Relaxed structures from a DFT study of Mo(N(CH3)2)4(NH2) adsorbed on Mo/N-terminated β-Mo2N(001)

They can include metastable forms and reference structures, such as a clean host or a free molecule. Learned potentials proposed many of the starting structures, and made any amorphous part.

A slab (C8H26Mo109N59, net moment 0.9 μB), relaxed in rev-vdW-DF2 with the first 108 atoms held:
202
Lattice="12.7318 0 0 0 12.7318 0 0 0 30" pbc="T T F"
Mo 2.132 0 6
Mo 6.376 0 6
Mo 10.62 0 6
Mo 2.132 4.244 6
Mo 6.376 4.244 6
Mo 10.62 4.244 6
Mo 2.132 8.488 6
Mo 6.376 8.488 6
Mo 10.62 8.488 6
N 0.01 0 6.094
N 4.254 0 6.094
N 8.498 0 6.094
N 0.01 4.244 6.094
N 4.254 4.244 6.094
N 8.498 4.244 6.094
N 0.01 8.488 6.094
N 4.254 8.488 6.094
N 8.498 8.488 6.094
Mo 0.01 2.122 6.189
Mo 4.254 2.122 6.189
Mo 8.498 2.122 6.189
Mo 0.01 6.366 6.189
Mo 4.254 6.366 6.189
Mo 8.498 6.366 6.189
Mo 0.01 10.61 6.189
Mo 4.254 10.61 6.189
Mo 8.498 10.61 6.189
Mo 2.132 2.122 7.997
Mo 6.376 2.122 7.997
Mo 10.62 2.122 7.997
Mo 2.132 6.366 7.997
Mo 6.376 6.366 7.997
Mo 10.62 6.366 7.997
Mo 2.132 10.61 7.997
Mo 6.376 10.61 7.997
Mo 10.62 10.61 7.997
N 2.132 0 8.091
N 6.376 0 8.091
N 10.62 0 8.091
N 2.132 4.244 8.091
N 6.376 4.244 8.091
N 10.62 4.244 8.091
N 2.132 8.488 8.091
N 6.376 8.488 8.091
N 10.62 8.488 8.091
Mo 0.01 0 8.185
Mo 4.254 0 8.185
Mo 8.498 0 8.185
Mo 0.01 4.244 8.185
Mo 4.254 4.244 8.185
Mo 8.498 4.244 8.185
Mo 0.01 8.488 8.185
Mo 4.254 8.488 8.185
Mo 8.498 8.488 8.185
Mo 0.01 2.122 9.993
Mo 4.254 2.122 9.993
Mo 8.498 2.122 9.993
Mo 0.01 6.366 9.993
Mo 4.254 6.366 9.993
Mo 8.498 6.366 9.993
Mo 0.01 10.61 9.993
Mo 4.254 10.61 9.993
Mo 8.498 10.61 9.993
N 2.132 2.122 10.088
N 6.376 2.122 10.088
N 10.62 2.122 10.088
N 2.132 6.366 10.088
N 6.376 6.366 10.088
N 10.62 6.366 10.088
N 2.132 10.61 10.088
N 6.376 10.61 10.088
N 10.62 10.61 10.088
Mo 2.132 0 10.182
Mo 6.376 0 10.182
Mo 10.62 0 10.182
Mo 2.132 4.244 10.182
Mo 6.376 4.244 10.182
Mo 10.62 4.244 10.182
Mo 2.132 8.488 10.182
Mo 6.376 8.488 10.182
Mo 10.62 8.488 10.182
Mo 0.01 0 11.99
Mo 4.254 0 11.99
Mo 8.498 0 11.99
Mo 0.01 4.244 11.99
Mo 4.254 4.244 11.99
Mo 8.498 4.244 11.99
Mo 0.01 8.488 11.99
Mo 4.254 8.488 11.99
Mo 8.498 8.488 11.99
N 0.01 2.122 12.084
N 4.254 2.122 12.084
N 8.498 2.122 12.084
N 0.01 6.366 12.084
N 4.254 6.366 12.084
N 8.498 6.366 12.084
N 0.01 10.61 12.084
N 4.254 10.61 12.084
N 8.498 10.61 12.084
Mo 2.132 2.122 12.178
Mo 6.376 2.122 12.178
Mo 10.62 2.122 12.178
Mo 2.132 6.366 12.178
Mo 6.376 6.366 12.178
Mo 10.62 6.366 12.178
Mo 2.132 10.61 12.178
Mo 6.376 10.61 12.178
Mo 10.62 10.61 12.178
N 4.252 0.002 14.03
N 8.492 0.011 14.045
N 0.013 4.237 14.047
N 4.252 4.247 14.048
N 8.494 4.242 14.047
N 4.253 8.495 14.041
N 0.012 0.005 14.053
Mo 2.162 -0.001 14.146
Mo 6.346 0.004 14.116
Mo 2.156 4.238 14.113
Mo 6.345 4.253 14.121
N 0.012 8.487 14.056
Mo 2.13 8.488 14.145
Mo 6.379 8.485 14.138
N 8.498 8.49 14.057
Mo 10.619 8.481 14.143
Mo 10.611 0.01 14.156
Mo 4.24 2.122 14.237
Mo 10.615 4.231 14.158
Mo 8.532 2.123 14.256
Mo 12.703 2.119 14.252
Mo 0.013 6.366 14.254
Mo 4.266 6.381 14.254
Mo 8.481 6.365 14.262
Mo 0.034 10.609 14.254
Mo 4.255 10.617 14.265
Mo 8.482 10.617 14.256
Mo 2.13 6.357 15.949
Mo 10.639 2.115 15.955
Mo 12.68 4.271 16.039
Mo 6.401 6.377 15.963
Mo 10.624 6.38 15.962
Mo 4.262 8.514 16.026
Mo 2.118 10.595 15.963
Mo 6.397 10.61 15.955
Mo 10.627 10.592 15.962
Mo 12.707 12.7 16.046
Mo 2.148 2.11 16.094
Mo 6.382 2.128 16.071
Mo 8.529 4.255 16.052
Mo 0.011 8.495 16.052
Mo 8.489 8.506 16.052
Mo 8.539 12.704 16.051
Mo 4.238 0.115 16.151
Mo 4.253 4.193 16.16
N 2.078 4.251 16.196
N 6.401 4.295 16.218
N 6.394 12.696 16.209
N 10.608 4.244 16.343
N 2.137 8.482 16.306
N 6.375 8.497 16.312
N 10.617 8.486 16.299
N 2.097 12.676 16.251
N 10.627 12.723 16.338
H 2.182 5.637 18.008
N 6.773 2.095 18.204
Mo 4.239 2.278 18.214
H 7.558 4.116 18.221
N 4.32 0.149 18.28
H 8.389 0.698 18.287
N 2.062 2.052 18.294
N 4.132 4.673 18.275
H 3.601 6.726 18.3
H 8.777 2.791 18.36
H 5.861 5.948 18.421
C 3.154 5.74 18.547
H 1.867 12.645 18.49
H 6.791 12.693 18.532
H 0.198 3.008 18.627
C 7.747 3.112 18.642
H 1.598 4.111 18.566
H 5.175 12.444 18.628
C 7.36 0.868 18.736
H 0.407 0.838 18.829
H 3.559 12.428 18.791
C 1.513 0.843 18.938
C 1.268 3.135 18.902
C 5.323 5.142 18.989
H 6.007 4.322 19.184
H 2.858 5.787 19.616
H 7.746 3.236 19.745
H 7.544 0.942 19.825
H 1.743 0.853 20.021
H 1.332 3.096 20.004
H 5.052 5.585 19.964
N 4.343 2.319 20.261
H 5.354 0.465 20.508
H 3.296 4.125 20.574
C 4.92 1.28 21.093
C 3.794 3.333 21.137
H 5.722 1.693 21.742
H 4.162 0.841 21.777
H 3.052 2.898 21.842
H 4.585 3.795 21.767

A slab (C8H26Mo109N59), relaxed in rev-vdW-DF2 with the first 108 atoms held:
202
Lattice="12.7318 0 0 0 12.7318 0 0 0 30" pbc="T T F"
Mo 2.132 0 6
Mo 6.376 0 6
Mo 10.62 0 6
Mo 2.132 4.244 6
Mo 6.376 4.244 6
Mo 10.62 4.244 6
Mo 2.132 8.488 6
Mo 6.376 8.488 6
Mo 10.62 8.488 6
N 0.01 0 6.094
N 4.254 0 6.094
N 8.498 0 6.094
N 0.01 4.244 6.094
N 4.254 4.244 6.094
N 8.498 4.244 6.094
N 0.01 8.488 6.094
N 4.254 8.488 6.094
N 8.498 8.488 6.094
Mo 0.01 2.122 6.189
Mo 4.254 2.122 6.189
Mo 8.498 2.122 6.189
Mo 0.01 6.366 6.189
Mo 4.254 6.366 6.189
Mo 8.498 6.366 6.189
Mo 0.01 10.61 6.189
Mo 4.254 10.61 6.189
Mo 8.498 10.61 6.189
Mo 2.132 2.122 7.997
Mo 6.376 2.122 7.997
Mo 10.62 2.122 7.997
Mo 2.132 6.366 7.997
Mo 6.376 6.366 7.997
Mo 10.62 6.366 7.997
Mo 2.132 10.61 7.997
Mo 6.376 10.61 7.997
Mo 10.62 10.61 7.997
N 2.132 0 8.091
N 6.376 0 8.091
N 10.62 0 8.091
N 2.132 4.244 8.091
N 6.376 4.244 8.091
N 10.62 4.244 8.091
N 2.132 8.488 8.091
N 6.376 8.488 8.091
N 10.62 8.488 8.091
Mo 0.01 0 8.185
Mo 4.254 0 8.185
Mo 8.498 0 8.185
Mo 0.01 4.244 8.185
Mo 4.254 4.244 8.185
Mo 8.498 4.244 8.185
Mo 0.01 8.488 8.185
Mo 4.254 8.488 8.185
Mo 8.498 8.488 8.185
Mo 0.01 2.122 9.993
Mo 4.254 2.122 9.993
Mo 8.498 2.122 9.993
Mo 0.01 6.366 9.993
Mo 4.254 6.366 9.993
Mo 8.498 6.366 9.993
Mo 0.01 10.61 9.993
Mo 4.254 10.61 9.993
Mo 8.498 10.61 9.993
N 2.132 2.122 10.088
N 6.376 2.122 10.088
N 10.62 2.122 10.088
N 2.132 6.366 10.088
N 6.376 6.366 10.088
N 10.62 6.366 10.088
N 2.132 10.61 10.088
N 6.376 10.61 10.088
N 10.62 10.61 10.088
Mo 2.132 0 10.182
Mo 6.376 0 10.182
Mo 10.62 0 10.182
Mo 2.132 4.244 10.182
Mo 6.376 4.244 10.182
Mo 10.62 4.244 10.182
Mo 2.132 8.488 10.182
Mo 6.376 8.488 10.182
Mo 10.62 8.488 10.182
Mo 0.01 0 11.99
Mo 4.254 0 11.99
Mo 8.498 0 11.99
Mo 0.01 4.244 11.99
Mo 4.254 4.244 11.99
Mo 8.498 4.244 11.99
Mo 0.01 8.488 11.99
Mo 4.254 8.488 11.99
Mo 8.498 8.488 11.99
N 0.01 2.122 12.084
N 4.254 2.122 12.084
N 8.498 2.122 12.084
N 0.01 6.366 12.084
N 4.254 6.366 12.084
N 8.498 6.366 12.084
N 0.01 10.61 12.084
N 4.254 10.61 12.084
N 8.498 10.61 12.084
Mo 2.132 2.122 12.178
Mo 6.376 2.122 12.178
Mo 10.62 2.122 12.178
Mo 2.132 6.366 12.178
Mo 6.376 6.366 12.178
Mo 10.62 6.366 12.178
Mo 2.132 10.61 12.178
Mo 6.376 10.61 12.178
Mo 10.62 10.61 12.178
N 0.027 0.001 14.044
N 4.265 0.009 14.026
Mo 6.384 0.007 13.989
Mo 10.631 -0.001 14.003
N 4.253 4.238 14.047
N 8.498 4.236 14.044
N 4.252 8.499 14.046
N 8.499 8.492 14.034
N 8.487 0.001 14.119
N 0.007 4.244 14.064
Mo 2.137 4.237 14.148
Mo 6.375 4.248 14.119
N 0.009 8.484 14.064
Mo 6.374 8.48 14.092
Mo 2.163 0.001 14.167
Mo 0.034 2.127 14.248
Mo 10.616 4.239 14.162
Mo 2.137 8.485 14.152
Mo 10.604 8.486 14.156
Mo 0.005 10.604 14.245
Mo 4.239 2.107 14.284
Mo 8.497 2.097 14.279
Mo 4.258 6.367 14.253
Mo 8.482 6.375 14.258
Mo 12.73 6.368 14.25
Mo 4.238 10.628 14.274
Mo 8.498 10.64 14.279
Mo 10.619 2.109 15.93
Mo 10.664 10.613 15.928
Mo 2.095 2.141 15.958
Mo 6.365 2.159 16.049
Mo 4.232 4.286 16.04
Mo 8.502 4.291 16.029
Mo 2.112 6.364 15.964
Mo 6.36 6.37 15.956
Mo 10.625 6.365 15.968
Mo 4.206 8.47 16.037
Mo 8.502 8.487 16.047
Mo 2.097 10.583 15.957
Mo 6.411 10.583 16.009
Mo 0.061 12.719 16.033
Mo 0.013 4.273 16.058
Mo 0.005 8.479 16.061
Mo 4.148 12.706 16.116
N 6.335 12.727 16.091
N 10.662 12.71 16.095
N 6.365 4.29 16.245
N 6.346 8.455 16.195
Mo 8.525 0.018 16.309
N 2.127 4.247 16.325
N 10.621 4.252 16.312
N 2.11 8.482 16.331
N 10.616 8.483 16.311
N 2.095 12.727 16.357
H 9.522 2.31 17.808
H 8.739 10.091 18.028
Mo 6.788 0.064 18.233
H 10.959 1.248 18.204
H 4.132 2.186 18.218
N 6.275 2.252 18.233
H 7.708 8.585 18.2
N 6.655 10.458 18.181
N 4.587 12.582 18.216
N 9.052 0.31 18.378
H 8.197 3.153 18.417
C 9.905 1.501 18.47
C 7.846 9.667 18.503
H 4.567 10.052 18.531
H 10.497 11.453 18.486
H 4.835 3.763 18.621
H 4.283 11.669 18.556
H 5.64 8.673 18.728
H 4.114 0.523 18.823
C 4.96 2.662 18.756
H 6.84 4.21 18.84
C 7.213 3.171 18.895
C 5.564 9.765 18.897
C 9.788 12.013 19.142
H 9.962 1.947 19.483
H 8.025 9.601 19.595
H 9.109 11.311 19.627
H 4.878 2.472 19.845
H 10.404 12.472 19.934
H 7.344 2.908 19.961
H 5.622 9.934 19.987
N 6.828 0.073 20.276
H 4.869 11.994 20.516
H 8.69 1.01 20.653
C 5.688 12.422 21.1
C 7.853 0.556 21.185
H 5.288 0.559 21.664
H 8.246 12.473 21.828
H 7.438 1.319 21.876
H 5.987 11.671 21.861

A slab (C8H26Mo109N59, net moment 0.1 μB), relaxed in rev-vdW-DF2 with the first 108 atoms held:
202
Lattice="12.7318 0 0 0 12.7318 0 0 0 30" pbc="T T F"
Mo 2.132 0 6
Mo 6.376 0 6
Mo 10.62 0 6
Mo 2.132 4.244 6
Mo 6.376 4.244 6
Mo 10.62 4.244 6
Mo 2.132 8.488 6
Mo 6.376 8.488 6
Mo 10.62 8.488 6
N 0.01 0 6.094
N 4.254 0 6.094
N 8.498 0 6.094
N 0.01 4.244 6.094
N 4.254 4.244 6.094
N 8.498 4.244 6.094
N 0.01 8.488 6.094
N 4.254 8.488 6.094
N 8.498 8.488 6.094
Mo 0.01 2.122 6.189
Mo 4.254 2.122 6.189
Mo 8.498 2.122 6.189
Mo 0.01 6.366 6.189
Mo 4.254 6.366 6.189
Mo 8.498 6.366 6.189
Mo 0.01 10.61 6.189
Mo 4.254 10.61 6.189
Mo 8.498 10.61 6.189
Mo 2.132 2.122 7.997
Mo 6.376 2.122 7.997
Mo 10.62 2.122 7.997
Mo 2.132 6.366 7.997
Mo 6.376 6.366 7.997
Mo 10.62 6.366 7.997
Mo 2.132 10.61 7.997
Mo 6.376 10.61 7.997
Mo 10.62 10.61 7.997
N 2.132 0 8.091
N 6.376 0 8.091
N 10.62 0 8.091
N 2.132 4.244 8.091
N 6.376 4.244 8.091
N 10.62 4.244 8.091
N 2.132 8.488 8.091
N 6.376 8.488 8.091
N 10.62 8.488 8.091
Mo 0.01 0 8.185
Mo 4.254 0 8.185
Mo 8.498 0 8.185
Mo 0.01 4.244 8.185
Mo 4.254 4.244 8.185
Mo 8.498 4.244 8.185
Mo 0.01 8.488 8.185
Mo 4.254 8.488 8.185
Mo 8.498 8.488 8.185
Mo 0.01 2.122 9.993
Mo 4.254 2.122 9.993
Mo 8.498 2.122 9.993
Mo 0.01 6.366 9.993
Mo 4.254 6.366 9.993
Mo 8.498 6.366 9.993
Mo 0.01 10.61 9.993
Mo 4.254 10.61 9.993
Mo 8.498 10.61 9.993
N 2.132 2.122 10.088
N 6.376 2.122 10.088
N 10.62 2.122 10.088
N 2.132 6.366 10.088
N 6.376 6.366 10.088
N 10.62 6.366 10.088
N 2.132 10.61 10.088
N 6.376 10.61 10.088
N 10.62 10.61 10.088
Mo 2.132 0 10.182
Mo 6.376 0 10.182
Mo 10.62 0 10.182
Mo 2.132 4.244 10.182
Mo 6.376 4.244 10.182
Mo 10.62 4.244 10.182
Mo 2.132 8.488 10.182
Mo 6.376 8.488 10.182
Mo 10.62 8.488 10.182
Mo 0.01 0 11.99
Mo 4.254 0 11.99
Mo 8.498 0 11.99
Mo 0.01 4.244 11.99
Mo 4.254 4.244 11.99
Mo 8.498 4.244 11.99
Mo 0.01 8.488 11.99
Mo 4.254 8.488 11.99
Mo 8.498 8.488 11.99
N 0.01 2.122 12.084
N 4.254 2.122 12.084
N 8.498 2.122 12.084
N 0.01 6.366 12.084
N 4.254 6.366 12.084
N 8.498 6.366 12.084
N 0.01 10.61 12.084
N 4.254 10.61 12.084
N 8.498 10.61 12.084
Mo 2.132 2.122 12.178
Mo 6.376 2.122 12.178
Mo 10.62 2.122 12.178
Mo 2.132 6.366 12.178
Mo 6.376 6.366 12.178
Mo 10.62 6.366 12.178
Mo 2.132 10.61 12.178
Mo 6.376 10.61 12.178
Mo 10.62 10.61 12.178
N 4.256 4.248 14.034
N 0.008 4.255 14.046
N 0.02 8.497 14.026
Mo 2.14 8.495 13.989
Mo 6.387 8.487 14.003
N 8.515 8.489 14.044
N 0.009 12.726 14.047
N 4.254 12.724 14.044
Mo 2.131 0.005 14.119
N 8.495 0 14.064
Mo 2.13 4.236 14.092
N 8.497 4.24 14.064
N 4.243 8.489 14.119
Mo 10.625 12.725 14.148
Mo 6.36 4.242 14.156
Mo 10.625 4.241 14.152
Mo 8.493 6.36 14.245
Mo 10.65 8.489 14.167
Mo 8.522 10.615 14.248
Mo 6.372 12.727 14.162
Mo 0.014 2.123 14.253
Mo 4.238 2.131 14.258
Mo 8.486 2.124 14.25
Mo 4.254 6.396 14.28
Mo 12.726 6.384 14.274
Mo 4.253 10.585 14.279
Mo 12.728 10.595 14.284
Mo 6.42 6.369 15.928
Mo 6.375 10.597 15.931
Mo 4.259 0.048 16.029
Mo 12.72 0.042 16.04
Mo 2.116 2.127 15.956
Mo 6.381 2.121 15.968
Mo 10.599 2.12 15.964
Mo 4.258 4.243 16.047
Mo 12.694 4.226 16.037
Mo 2.167 6.34 16.008
Mo 10.584 6.339 15.957
Mo 8.549 8.476 16.033
Mo 2.122 10.647 16.05
Mo 10.582 10.629 15.958
Mo 8.501 0.029 16.059
Mo 8.493 4.236 16.061
N 2.09 8.483 16.091
N 6.418 8.466 16.095
Mo 12.636 8.462 16.116
N 2.122 0.046 16.246
N 2.102 4.211 16.196
N 6.378 0.008 16.312
N 10.615 0.003 16.325
N 6.372 4.239 16.311
N 10.598 4.238 16.331
Mo 4.281 8.506 16.309
N 10.582 8.483 16.357
H 5.273 10.801 17.808
H 4.494 5.85 18.03
H 3.464 4.344 18.203
N 2.41 6.216 18.181
N 0.342 8.339 18.217
Mo 2.542 8.553 18.234
H 6.713 9.74 18.199
N 2.026 10.74 18.234
H 12.615 10.674 18.212
N 4.807 8.8 18.378
H 3.949 11.636 18.431
C 3.6 5.426 18.505
H 0.322 5.809 18.528
H 6.254 7.213 18.487
C 5.658 9.992 18.468
H 0.038 7.425 18.557
H 0.584 12.252 18.614
H 1.396 4.431 18.729
H 12.601 9.012 18.823
C 0.709 11.151 18.751
H 2.592 12.699 18.837
C 1.319 5.524 18.896
C 2.961 11.66 18.9
C 5.544 7.772 19.142
H 5.719 10.437 19.481
H 3.779 5.361 19.597
H 4.867 7.069 19.627
H 0.623 10.964 19.841
H 6.158 8.233 19.935
H 1.374 5.695 19.986
H 3.08 11.401 19.967
N 2.583 8.562 20.277
H 0.623 7.753 20.517
H 4.443 9.502 20.652
C 1.442 8.182 21.101
C 3.608 9.047 21.184
H 1.042 9.052 21.663
H 4.003 8.232 21.828
H 1.74 7.433 21.864
H 3.192 9.809 21.876

A slab (C8H26Mo109N59), relaxed in rev-vdW-DF2 with the first 108 atoms held:
202
Lattice="12.7318 0 0 0 12.7318 0 0 0 30" pbc="T T F"
Mo 2.132 0 6
Mo 6.376 0 6
Mo 10.62 0 6
Mo 2.132 4.244 6
Mo 6.376 4.244 6
Mo 10.62 4.244 6
Mo 2.132 8.488 6
Mo 6.376 8.488 6
Mo 10.62 8.488 6
N 0.01 0 6.094
N 4.254 0 6.094
N 8.498 0 6.094
N 0.01 4.244 6.094
N 4.254 4.244 6.094
N 8.498 4.244 6.094
N 0.01 8.488 6.094
N 4.254 8.488 6.094
N 8.498 8.488 6.094
Mo 0.01 2.122 6.189
Mo 4.254 2.122 6.189
Mo 8.498 2.122 6.189
Mo 0.01 6.366 6.189
Mo 4.254 6.366 6.189
Mo 8.498 6.366 6.189
Mo 0.01 10.61 6.189
Mo 4.254 10.61 6.189
Mo 8.498 10.61 6.189
Mo 2.132 2.122 7.997
Mo 6.376 2.122 7.997
Mo 10.62 2.122 7.997
Mo 2.132 6.366 7.997
Mo 6.376 6.366 7.997
Mo 10.62 6.366 7.997
Mo 2.132 10.61 7.997
Mo 6.376 10.61 7.997
Mo 10.62 10.61 7.997
N 2.132 0 8.091
N 6.376 0 8.091
N 10.62 0 8.091
N 2.132 4.244 8.091
N 6.376 4.244 8.091
N 10.62 4.244 8.091
N 2.132 8.488 8.091
N 6.376 8.488 8.091
N 10.62 8.488 8.091
Mo 0.01 0 8.185
Mo 4.254 0 8.185
Mo 8.498 0 8.185
Mo 0.01 4.244 8.185
Mo 4.254 4.244 8.185
Mo 8.498 4.244 8.185
Mo 0.01 8.488 8.185
Mo 4.254 8.488 8.185
Mo 8.498 8.488 8.185
Mo 0.01 2.122 9.993
Mo 4.254 2.122 9.993
Mo 8.498 2.122 9.993
Mo 0.01 6.366 9.993
Mo 4.254 6.366 9.993
Mo 8.498 6.366 9.993
Mo 0.01 10.61 9.993
Mo 4.254 10.61 9.993
Mo 8.498 10.61 9.993
N 2.132 2.122 10.088
N 6.376 2.122 10.088
N 10.62 2.122 10.088
N 2.132 6.366 10.088
N 6.376 6.366 10.088
N 10.62 6.366 10.088
N 2.132 10.61 10.088
N 6.376 10.61 10.088
N 10.62 10.61 10.088
Mo 2.132 0 10.182
Mo 6.376 0 10.182
Mo 10.62 0 10.182
Mo 2.132 4.244 10.182
Mo 6.376 4.244 10.182
Mo 10.62 4.244 10.182
Mo 2.132 8.488 10.182
Mo 6.376 8.488 10.182
Mo 10.62 8.488 10.182
Mo 0.01 0 11.99
Mo 4.254 0 11.99
Mo 8.498 0 11.99
Mo 0.01 4.244 11.99
Mo 4.254 4.244 11.99
Mo 8.498 4.244 11.99
Mo 0.01 8.488 11.99
Mo 4.254 8.488 11.99
Mo 8.498 8.488 11.99
N 0.01 2.122 12.084
N 4.254 2.122 12.084
N 8.498 2.122 12.084
N 0.01 6.366 12.084
N 4.254 6.366 12.084
N 8.498 6.366 12.084
N 0.01 10.61 12.084
N 4.254 10.61 12.084
N 8.498 10.61 12.084
Mo 2.132 2.122 12.178
Mo 6.376 2.122 12.178
Mo 10.62 2.122 12.178
Mo 2.132 6.366 12.178
Mo 6.376 6.366 12.178
Mo 10.62 6.366 12.178
Mo 2.132 10.61 12.178
Mo 6.376 10.61 12.178
Mo 10.62 10.61 12.178
N 8.501 0.001 14.041
N 0.025 4.248 14.045
Mo 6.384 4.237 13.951
Mo 10.622 4.242 14.012
N 4.27 4.258 14.025
N 4.254 8.482 14.038
N 8.495 8.47 14.04
N 4.254 0.01 14.051
N 8.483 4.242 14.101
N 0.009 8.49 14.065
Mo 6.376 8.495 14.084
N 0.011 12.73 14.062
Mo 2.134 12.726 14.15
Mo 6.373 12.724 14.119
Mo 10.61 0 14.152
Mo -0.001 2.118 14.244
Mo 2.163 4.254 14.165
Mo 0.033 6.377 14.247
Mo 2.149 8.478 14.156
Mo 10.609 8.474 14.161
Mo 0.006 10.615 14.25
Mo 4.243 2.145 14.273
Mo 8.488 2.153 14.277
Mo 8.497 6.338 14.295
Mo 4.209 6.356 14.282
Mo 4.271 10.608 14.263
Mo 8.467 10.619 14.26
Mo 10.656 2.122 15.928
Mo 10.64 6.355 15.936
Mo 8.485 0.007 16.045
Mo 2.098 2.099 15.953
Mo 6.391 2.118 15.995
Mo 0.046 4.235 16.031
Mo 2.078 6.386 15.958
Mo 8.515 8.548 16.03
Mo 2.114 10.613 15.968
Mo 6.365 10.616 15.966
Mo 10.625 10.617 15.963
Mo 4.217 12.722 16.039
Mo 4.136 4.245 16.118
N 6.336 4.231 16.054
N 10.647 4.222 16.107
Mo 0.005 8.533 16.058
Mo 4.243 8.502 16.054
Mo 0.003 12.728 16.059
Mo 6.395 6.378 16.193
N 6.38 8.538 16.201
N 6.344 12.708 16.241
N 2.114 -0.001 16.325
N 2.081 4.24 16.349
Mo 8.511 4.316 16.288
N 2.125 8.494 16.323
N 10.623 8.496 16.316
N 10.605 12.728 16.307
H 8.646 1.63 18.013
H 10.761 5.896 18.004
H 4.111 6.748 18.018
H 9.148 6.799 17.974
N 6.594 2.134 18.164
N 4.506 4.317 18.213
Mo 6.691 4.538 18.202
H 4.883 8.377 18.238
H 7.544 0.228 18.345
N 8.997 4.713 18.349
H 4.497 1.804 18.421
C 9.705 5.984 18.445
N 6.229 6.72 18.367
H 10.869 3.713 18.516
H 7.677 8.316 18.519
C 7.742 1.311 18.558
C 4.892 7.293 18.57
H 4.041 5.096 18.684
H 4.234 3.493 18.751
C 5.452 1.583 18.921
H 5.522 0.479 18.97
C 9.896 3.775 19.047
H 9.487 2.77 19.116
C 7.152 7.562 19.151
H 9.942 6.273 19.489
H 7.946 1.347 19.645
H 4.604 7.361 19.636
H 7.893 6.952 19.675
H 6.604 8.141 19.913
H 5.437 1.975 19.957
H 10.11 4.128 20.072
N 6.552 4.427 20.258
H 4.722 5.477 20.483
H 8.163 3.113 20.629
C 7.532 3.84 21.144
C 5.604 5.174 21.057
H 6.05 6.096 21.497
H 8.204 4.601 21.604
H 5.243 4.567 21.911
H 7.037 3.314 21.987
